Relaxed structures: P6/mmm YSi2(10-11) on P63/mcm Ta5N6(10-10)

5 cells of YSi2(10-11) on 2 of Ta5N6(10-10), with [10-1-2] along [1-210]; the film is strained by +2.3% and −2.6% in the plane and +0.0% along its normal. The learned potential PET-MAD placed the film on the substrate, for up to three pairs of terminations. DFT then relaxed up to 6 Å on each side of the interface, with the rest of the substrate held and the rest of the film rigid, and the same atoms of each slab alone.

The strained slab of P6/mmm YSi2(10-11) alone (50 Si and 25 Y atoms), relaxed in r2SCAN+rVV10:
75
Lattice="-10.3499 0 0 -5.175 -10.404 0 0 0 25.6" pbc="T T F"
Si -8.295 -9.852 7.081
Si -13.47 -7.771 7.081
Si -8.295 -5.691 7.081
Si -3.12 -3.61 7.081
Si -8.295 -1.529 7.081
Y -5.245 -9.85 7.721
Y -10.419 -7.769 7.721
Y -5.245 -5.688 7.721
Y -10.42 -3.607 7.721
Y -5.245 -1.526 7.721
Si -12.57 -9.847 7.779
Si -7.395 -7.766 7.779
Si -12.57 -5.685 7.779
Si -7.395 -3.604 7.779
Si -2.22 -1.524 7.779
Si -11.248 -9.863 9.787
Si -6.073 -7.783 9.787
Si -11.248 -5.702 9.787
Si -6.073 -3.621 9.787
Si -0.898 -1.54 9.787
Y -8.253 -9.856 10.213
Y -13.428 -7.775 10.213
Y -8.253 -5.694 10.213
Y -3.078 -3.614 10.213
Y -8.253 -1.533 10.213
Si -5.276 -9.86 10.585
Si -10.451 -7.779 10.585
Si -5.276 -5.698 10.585
Si -10.451 -3.617 10.585
Si -5.276 -1.536 10.585
Si -14.148 -9.896 12.373
Si -8.973 -7.815 12.373
Si -3.799 -5.735 12.373
Si -8.973 -3.654 12.373
Si -3.799 -1.573 12.373
Y -11.188 -9.896 12.802
Y -6.013 -7.815 12.802
Y -11.188 -5.734 12.802
Y -6.013 -3.654 12.802
Y -0.838 -1.573 12.802
Si -8.223 -9.895 13.227
Si -13.398 -7.815 13.227
Si -8.223 -5.734 13.227
Si -3.048 -3.653 13.227
Si -8.223 -1.572 13.227
Si -6.683 -9.9 14.989
Si -11.858 -7.819 14.989
Si -6.683 -5.738 14.989
Si -11.858 -3.657 14.989
Si -6.683 -1.577 14.989
Y -14.088 -9.897 15.404
Y -8.913 -7.817 15.404
Y -3.738 -5.736 15.404
Y -8.913 -3.655 15.404
Y -3.738 -1.574 15.404
Si -11.089 -9.9 15.811
Si -5.914 -7.819 15.811
Si -11.089 -5.738 15.811
Si -5.914 -3.658 15.811
Si -11.089 -1.577 15.811
Si -9.722 -9.903 17.757
Si -4.547 -7.822 17.757
Si -9.722 -5.741 17.757
Si -4.547 -3.66 17.757
Si -9.722 -1.579 17.757
Y -6.743 -9.898 17.899
Y -11.918 -7.817 17.899
Y -6.743 -5.736 17.899
Y -11.918 -3.655 17.899
Y -6.743 -1.575 17.899
Si -14.074 -9.901 18.592
Si -8.899 -7.82 18.592
Si -3.724 -5.739 18.592
Si -8.899 -3.659 18.592
Si -3.724 -1.578 18.592

The interface (72 N, 50 Si, 60 Ta and 25 Y atoms), relaxed in r2SCAN+rVV10:
207
Lattice="-10.3499 0 0 -5.175 -10.404 0 0 0 40.32" pbc="T T F"
N -9.434 -6.788 7.042
N -4.259 -6.788 7.042
N -11.065 -3.861 7.046
N -5.89 -3.861 7.046
Ta -9.58 -2.624 7.149
Ta -4.405 -2.624 7.149
Ta -10.282 -5.468 8.078
Ta -5.107 -5.468 8.078
N -12.004 -9.192 8.411
N -6.829 -9.192 8.411
Ta -13.551 -7.744 8.383
Ta -8.377 -7.744 8.383
N -8.665 -3.985 8.403
N -3.49 -3.985 8.403
Ta -6.914 -2.65 8.442
Ta -1.739 -2.65 8.442
N -8.598 -1.27 8.374
N -3.423 -1.27 8.374
N -12.002 -6.419 8.547
N -6.827 -6.419 8.547
Ta -5.267 -0.105 8.532
Ta -0.092 -0.105 8.532
N -14.624 -9.114 9.767
N -9.45 -9.114 9.767
N -9.396 -6.488 9.799
N -4.221 -6.488 9.799
Ta -7.825 -0.015 9.846
Ta -2.65 -0.015 9.846
Ta -7.72 -5.117 9.928
Ta -2.545 -5.117 9.928
N -11.24 -3.93 9.922
N -6.065 -3.93 9.922
N -6.05 -1.259 9.924
N -0.875 -1.259 9.924
Ta -11.149 -7.832 9.971
Ta -5.974 -7.832 9.971
Ta -9.527 -2.636 10.007
Ta -4.352 -2.636 10.007
N -12.118 -9.161 11.414
N -6.943 -9.161 11.414
Ta -13.82 -7.805 11.403
Ta -8.645 -7.805 11.403
N -12.101 -6.463 11.411
N -6.926 -6.463 11.411
N -8.628 -3.938 11.444
N -3.453 -3.938 11.444
Ta -6.872 -2.595 11.439
Ta -1.697 -2.595 11.439
N -8.604 -1.262 11.427
N -3.429 -1.262 11.427
N -14.644 -9.141 12.94
N -9.469 -9.141 12.94
Ta -11.188 -7.803 12.865
Ta -6.013 -7.803 12.865
N -9.469 -6.465 12.94
N -4.294 -6.465 12.94
Ta -7.763 -5.202 12.907
Ta -2.587 -5.202 12.907
N -11.231 -3.939 12.94
N -6.056 -3.939 12.94
Ta -9.512 -2.601 12.865
Ta -4.337 -2.601 12.865
N -6.056 -1.263 12.94
N -0.881 -1.263 12.94
Ta -7.762 0 12.907
Ta -2.587 0 12.907
N -12.056 -9.141 14.369
N -6.881 -9.141 14.369
Ta -13.775 -7.803 14.444
Ta -8.6 -7.803 14.444
N -12.056 -6.465 14.369
N -6.881 -6.465 14.369
Ta -10.35 -5.202 14.401
Ta -5.175 -5.202 14.401
N -8.643 -3.939 14.369
N -3.469 -3.939 14.369
Ta -6.925 -2.601 14.444
Ta -1.75 -2.601 14.444
N -8.643 -1.263 14.369
N -3.469 -1.263 14.369
Ta -5.175 0 14.401
Ta 0 0 14.401
N -14.692 -9.16 15.877
N -9.497 -9.148 15.873
Ta -11.248 -7.806 15.88
Ta -6.069 -7.798 15.88
N -4.343 -6.452 15.879
N -9.535 -6.447 15.869
N -11.181 -3.939 15.89
N -5.977 -3.949 15.898
Ta -9.446 -2.605 15.897
Ta -4.271 -2.609 15.914
N -5.967 -1.255 15.904
N -0.822 -1.257 15.9
Ta -13.754 -7.83 17.305
Ta -8.579 -7.77 17.303
Ta -10.281 -10.355 17.444
N -12.02 -9.162 17.398
N -6.849 -9.103 17.412
N -12.042 -6.49 17.408
N -6.855 -6.437 17.383
Ta -10.377 -5.182 17.445
N -8.651 -3.928 17.417
Ta -6.93 -2.603 17.354
Ta -1.794 -2.61 17.377
N -8.634 -1.291 17.412
Ta -10.32 -0.015 17.435
Ta -5.137 -5.211 17.474
N -3.472 -3.939 17.485
N -3.498 -1.306 17.491
N -14.641 -9.186 18.835
N -9.42 -9.088 18.839
N -4.273 -6.516 18.814
N -9.497 -6.439 18.752
N -6.03 -1.218 18.801
Ta -11.193 -7.807 18.88
Ta -6.032 -7.747 18.885
Ta -7.725 -5.13 18.893
N -11.24 -3.963 18.884
N -6.09 -3.965 18.871
Ta -9.565 -2.644 18.929
N -0.904 -1.248 18.869
Ta -7.736 -0.129 18.936
Ta -7.67 -10.348 18.996
Ta -12.914 -5.197 18.959
Ta -4.45 -2.655 19.035
N -7.02 -8.959 20.239
Ta -13.754 -7.949 20.203
N -12.1 -9.138 20.287
Ta -8.616 -7.549 20.283
N -3.355 -1.209 20.271
N -8.551 -1.197 20.364
Y -1.62 -2.698 20.825
Si -9.282 -4.501 20.95
Si -3.723 -4.606 21.161
Si -9.701 -1.072 21.688
Si -3.718 -0.819 21.937
Y -6.792 -0.474 21.912
Si -9.728 -9.041 22.102
Y -11.644 -6.774 22.195
Si -4.409 -6.736 22.164
Si -4.843 -2.842 22.165
Y -6.624 -9.105 22.423
Y -6.666 -5.009 22.366
Si -14.187 -9.201 22.714
Si -8.807 -7.033 22.889
Si -9.102 -3.119 22.853
Si -2.428 -1.014 24.114
Si -12.737 -4.962 24.248
Si -12.616 -9.093 24.46
Si -7.442 -2.938 24.501
Si -7.39 -7.284 24.699
Y -9.691 -9.161 25.044
Y -4.532 -7.187 25.036
Y -9.689 -5.046 25.043
Y -9.698 -0.947 24.956
Y -4.529 -2.982 25.094
Si -6.701 -0.813 25.228
Si -11.932 -6.987 25.314
Si -6.747 -5.049 25.317
Si -1.571 -2.949 25.297
Si -6.792 -9.491 25.376
Si -5.299 -9.258 27.148
Si -10.474 -7.178 27.148
Si -5.299 -5.097 27.148
Si -10.474 -3.016 27.148
Si -5.299 -0.935 27.148
Y -12.688 -9.258 27.576
Y -7.513 -7.177 27.576
Y -12.688 -5.097 27.576
Y -7.513 -3.016 27.576
Y -2.338 -0.935 27.576
Si -9.723 -9.258 28.002
Si -4.548 -7.177 28.002
Si -9.723 -5.096 28.002
Si -4.548 -3.015 28.002
Si -9.723 -0.934 28.002
Si -8.183 -9.262 29.764
Si -13.358 -7.181 29.764
Si -8.183 -5.1 29.764
Si -3.008 -3.019 29.764
Si -8.183 -0.939 29.764
Y -5.239 -9.259 30.179
Y -10.414 -7.179 30.179
Y -5.239 -5.098 30.179
Y -10.414 -3.017 30.179
Y -5.239 -0.936 30.179
Si -12.589 -9.262 30.586
Si -7.414 -7.181 30.586
Si -12.589 -5.101 30.586
Si -7.414 -3.02 30.586
Si -2.239 -0.939 30.586
Si -11.222 -9.265 32.532
Si -6.047 -7.184 32.532
Si -11.222 -5.103 32.532
Si -6.047 -3.022 32.532
Si -0.872 -0.942 32.532
Y -8.243 -9.26 32.674
Y -13.418 -7.179 32.674
Y -8.243 -5.098 32.674
Y -3.068 -3.018 32.674
Y -8.243 -0.937 32.674
Si -5.224 -9.263 33.367
Si -10.399 -7.182 33.367
Si -5.224 -5.101 33.367
Si -10.399 -3.021 33.367
Si -5.224 -0.94 33.367

The interface (72 N, 50 Si, 60 Ta and 25 Y atoms), relaxed in r2SCAN+rVV10:
207
Lattice="-10.3499 0 0 -5.175 -10.404 0 0 0 38.4" pbc="T T F"
N -11.993 -9.182 6.516
N -6.818 -9.182 6.516
N -11.989 -6.425 6.514
N -6.814 -6.425 6.514
N -8.7 -3.98 6.519
N -3.525 -3.98 6.519
N -8.705 -1.224 6.517
N -3.53 -1.224 6.517
Ta -13.512 -7.8 6.616
Ta -8.337 -7.8 6.616
Ta -7.184 -2.604 6.618
Ta -2.01 -2.604 6.618
Ta -10.344 -5.206 6.678
Ta -5.169 -5.206 6.678
Ta -10.348 0.001 6.686
Ta -5.173 0.001 6.686
N -14.644 -9.149 7.982
N -9.469 -9.149 7.982
Ta -11.131 -7.802 8.017
Ta -5.956 -7.802 8.017
N -9.473 -6.454 7.991
N -4.298 -6.454 7.991
Ta -12.932 -5.209 7.997
Ta -7.758 -5.209 7.997
N -11.226 -3.949 7.982
N -6.051 -3.949 7.982
Ta -9.568 -2.601 8.018
Ta -4.393 -2.601 8.018
N -6.052 -1.258 7.987
N -0.877 -1.258 7.987
Ta -7.757 -0.002 7.999
Ta -2.582 -0.002 7.999
N -12.098 -9.13 9.526
N -6.923 -9.13 9.526
Ta -13.826 -7.804 9.53
Ta -8.651 -7.804 9.53
N -12.097 -6.478 9.527
N -6.922 -6.478 9.527
N -8.597 -3.926 9.527
N -3.422 -3.926 9.527
Ta -6.871 -2.604 9.535
Ta -1.696 -2.604 9.535
N -8.599 -1.278 9.526
N -3.424 -1.278 9.526
N -14.641 -9.142 11.032
N -9.466 -9.142 11.032
Ta -11.183 -7.804 10.959
Ta -6.008 -7.804 10.959
N -9.468 -6.466 11.031
N -4.293 -6.466 11.031
Ta -7.767 -5.201 10.994
Ta -2.592 -5.201 10.994
N -11.232 -3.942 11.036
N -6.057 -3.942 11.036
Ta -9.516 -2.6 10.96
Ta -4.341 -2.6 10.96
N -6.057 -1.262 11.033
N -0.882 -1.262 11.033
Ta -7.762 0.001 10.993
Ta -2.587 0.001 10.993
N -12.056 -9.141 12.465
N -6.881 -9.141 12.465
Ta -13.775 -7.803 12.54
Ta -8.6 -7.803 12.54
N -12.056 -6.465 12.465
N -6.881 -6.465 12.465
Ta -10.35 -5.202 12.498
Ta -5.175 -5.202 12.498
N -8.643 -3.939 12.465
N -3.469 -3.939 12.465
Ta -6.925 -2.601 12.54
Ta -1.75 -2.601 12.54
N -8.643 -1.263 12.465
N -3.469 -1.263 12.465
Ta -5.175 0 12.498
Ta 0 0 12.498
N -14.696 -9.148 13.98
N -9.534 -9.148 13.999
Ta -11.253 -7.803 14.009
Ta -6.08 -7.804 13.998
N -9.535 -6.459 13.999
N -4.349 -6.459 13.981
N -11.174 -3.963 13.988
N -5.995 -3.954 13.976
Ta -9.451 -2.607 13.98
Ta -4.276 -2.595 13.98
N -6 -1.238 13.989
N -0.821 -1.247 13.976
Ta -13.76 -7.803 15.421
Ta -6.947 -2.605 15.402
Ta -1.773 -2.598 15.401
N -6.857 -9.124 15.53
Ta -8.592 -7.804 15.456
N -6.857 -6.482 15.531
Ta -10.349 -5.2 15.547
Ta -5.134 -5.194 15.521
N -8.66 -3.948 15.51
N -3.485 -3.932 15.512
N -8.659 -1.27 15.51
N -3.488 -1.256 15.511
Ta -10.308 -0.007 15.52
Ta -5.174 0 15.546
N -12.034 -9.134 15.564
N -12.032 -6.471 15.564
N -14.635 -9.162 16.94
N -4.285 -6.443 16.941
N -6.062 -3.972 16.873
N -11.253 -3.941 16.948
N -6.079 -1.262 16.948
N -0.887 -1.229 16.866
N -9.447 -9.139 16.989
Ta -6.003 -7.804 17.049
N -9.447 -6.468 16.988
Ta -9.548 -2.604 16.973
Ta -4.372 -2.599 16.978
Ta -7.737 -10.332 17.098
Ta -11.145 -7.803 17.074
Ta -7.736 -5.276 17.102
Ta -12.901 -10.358 17.191
Ta -12.901 -5.243 17.191
Ta -6.895 -2.67 18.329
Ta -1.715 -2.528 18.325
N -3.413 -1.252 18.35
N -6.911 -9.148 18.444
Ta -13.828 -7.8 18.364
N -6.91 -6.462 18.445
N -8.591 -3.952 18.351
N -8.592 -1.281 18.444
N -12.171 -9.081 18.464
N -12.169 -6.525 18.463
N -3.417 -3.927 18.455
Ta -8.573 -7.806 18.573
Si -4.722 -3.544 19.606
Si -9.903 -1.661 19.592
Si -8.591 -3.69 20.145
Si -3.407 -1.517 20.142
Si -9.483 -9.764 20.487
Y -11.607 -7.81 20.457
Si -9.48 -5.85 20.496
Y -6.423 -9.791 20.646
Y -6.422 -5.828 20.651
Si -4.233 -7.832 20.758
Y -11.582 -3.791 21.084
Y -6.388 -1.446 21.103
Si -13.861 -10.057 21.319
Si -3.521 -5.616 21.322
Si -8.534 -7.812 21.359
Si -7.276 -3.614 22.936
Si -2.108 -1.625 22.917
Si -12.389 -5.766 23.141
Si -12.388 -9.874 23.151
Si -7.072 -7.817 23.184
Y -9.393 -9.849 23.594
Y -4.196 -7.817 23.634
Y -9.393 -5.774 23.599
Y -4.236 -3.679 23.625
Y -9.41 -1.557 23.624
Si -6.446 -9.999 23.897
Si -11.579 -7.816 23.924
Si -6.441 -5.646 23.887
Si -11.61 -3.65 23.931
Si -6.435 -1.588 23.943
Si -4.97 -9.904 25.737
Si -10.145 -7.823 25.737
Si -4.97 -5.742 25.737
Si -10.145 -3.661 25.737
Si -4.97 -1.581 25.737
Y -12.36 -9.903 26.166
Y -7.185 -7.823 26.166
Y -12.36 -5.742 26.166
Y -7.185 -3.661 26.166
Y -2.01 -1.58 26.166
Si -9.395 -9.903 26.591
Si -4.22 -7.822 26.591
Si -9.395 -5.741 26.591
Si -4.22 -3.66 26.591
Si -9.395 -1.58 26.591
Si -7.855 -9.907 28.353
Si -13.03 -7.827 28.353
Si -7.855 -5.746 28.353
Si -2.68 -3.665 28.353
Si -7.855 -1.584 28.353
Y -15.26 -9.905 28.768
Y -10.085 -7.824 28.768
Y -4.91 -5.743 28.768
Y -10.085 -3.663 28.768
Y -4.91 -1.582 28.768
Si -12.261 -9.908 29.176
Si -7.085 -7.827 29.176
Si -12.261 -5.746 29.176
Si -7.085 -3.665 29.176
Si -1.911 -1.584 29.176
Si -10.894 -9.91 31.121
Si -5.719 -7.829 31.121
Si -10.894 -5.749 31.121
Si -5.719 -3.668 31.121
Si -10.894 -1.587 31.121
Y -7.915 -9.905 31.263
Y -13.09 -7.825 31.263
Y -7.915 -5.744 31.263
Y -2.74 -3.663 31.263
Y -7.915 -1.582 31.263
Si -15.246 -9.908 31.956
Si -10.071 -7.828 31.956
Si -4.896 -5.747 31.956
Si -10.071 -3.666 31.956
Si -4.896 -1.585 31.956
